Relaxed structures from a DFT study of the gas-phase ligand exchange Ni(tmeda)Cl2 + BH3 → NiH(tmeda)Cl + BH2Cl; tmeda: tetramethylethylenediamine

They can include metastable forms and fragments. Learned potentials proposed many of the starting structures.

An intermediate (1 B, 6 C, 2 Cl, 19 H, 2 N and 1 Ni atoms, triplet), relaxed in ωB97X-D3(BJ):
31
pbc="F F F"
Ni -0.346 1.099 0.371
C 2.379 0.332 -0.78
H 2.402 -0.353 0.075
H 2.995 -0.082 -1.599
H 2.813 1.283 -0.448
N 1 0.565 -1.237
C 1.021 1.56 -2.323
H -0.002 1.753 -2.663
H 1.646 1.202 -3.163
H 1.44 2.501 -1.941
C 0.361 -0.682 -1.701
H 1 -1.194 -2.446
H -0.578 -0.398 -2.196
C 0.076 -1.613 -0.533
H 1.013 -1.89 -0.033
H -0.383 -2.55 -0.897
N -0.801 -0.964 0.467
C -0.571 -1.538 1.805
H -1.234 -1.046 2.527
H 0.465 -1.353 2.116
H -0.772 -2.624 1.802
C -2.222 -1.133 0.104
H -2.842 -0.546 0.793
H -2.401 -0.749 -0.906
H -2.505 -2.2 0.163
Cl -1.923 1.996 -0.933
Cl 1.236 1.402 2.074
B -0.569 1.775 2.822
H -1.364 1.486 1.891
H -0.726 1.011 3.738
H -0.609 2.951 3.052

An intermediate (1 B, 6 C, 2 Cl, 19 H, 2 N and 1 Ni atoms, triplet), relaxed in ωB97X-V:
31
pbc="F F F"
Ni -0.343 1.088 0.387
C 2.377 0.329 -0.772
H 2.407 -0.365 0.078
H 2.983 -0.083 -1.602
H 2.821 1.277 -0.439
N 0.992 0.574 -1.216
C 1.023 1.574 -2.302
H 0.001 1.774 -2.646
H 1.649 1.212 -3.14
H 1.448 2.512 -1.917
C 0.354 -0.67 -1.696
H 0.995 -1.175 -2.446
H -0.586 -0.381 -2.192
C 0.068 -1.612 -0.535
H 1.008 -1.902 -0.043
H -0.401 -2.543 -0.906
N -0.798 -0.963 0.477
C -0.56 -1.555 1.808
H -1.219 -1.073 2.542
H 0.48 -1.378 2.115
H -0.764 -2.642 1.791
C -2.224 -1.137 0.124
H -2.843 -0.556 0.822
H -2.415 -0.751 -0.884
H -2.502 -2.207 0.182
Cl -1.921 1.994 -0.922
Cl 1.254 1.404 2.08
B -0.564 1.783 2.767
H -1.34 1.462 1.824
H -0.751 1.043 3.698
H -0.627 2.966 2.962

The reactants' complex (1 B, 6 C, 2 Cl, 19 H, 2 N and 1 Ni atoms, triplet), relaxed in ωB97X-D3(BJ):
31
pbc="F F F"
Ni -0.265 1.364 0.537
C -1.896 -1.096 0.667
H -1.783 -1.156 -0.42
H -2.082 -2.103 1.082
H -2.758 -0.45 0.873
N -0.689 -0.511 1.287
C -0.866 -0.466 2.751
H 0.006 0.01 3.215
H -1.008 -1.484 3.154
H -1.75 0.141 2.987
C 0.52 -1.288 0.933
H 0.31 -2.372 0.976
H 1.288 -1.072 1.688
C 1.02 -0.901 -0.451
H 0.248 -1.109 -1.204
H 1.918 -1.488 -0.714
N 1.312 0.549 -0.506
C 1.369 1.022 -1.903
H 1.522 2.11 -1.907
H 0.426 0.794 -2.413
H 2.207 0.539 -2.437
C 2.59 0.864 0.163
H 2.744 1.95 0.152
H 2.565 0.552 1.213
H 3.424 0.362 -0.358
Cl -1.856 1.78 -1.033
Cl 0.566 2.55 2.183
B -2.237 0.366 -2.487
H -2.208 1.032 -3.492
H -3.314 -0.066 -2.157
H -1.322 -0.423 -2.378
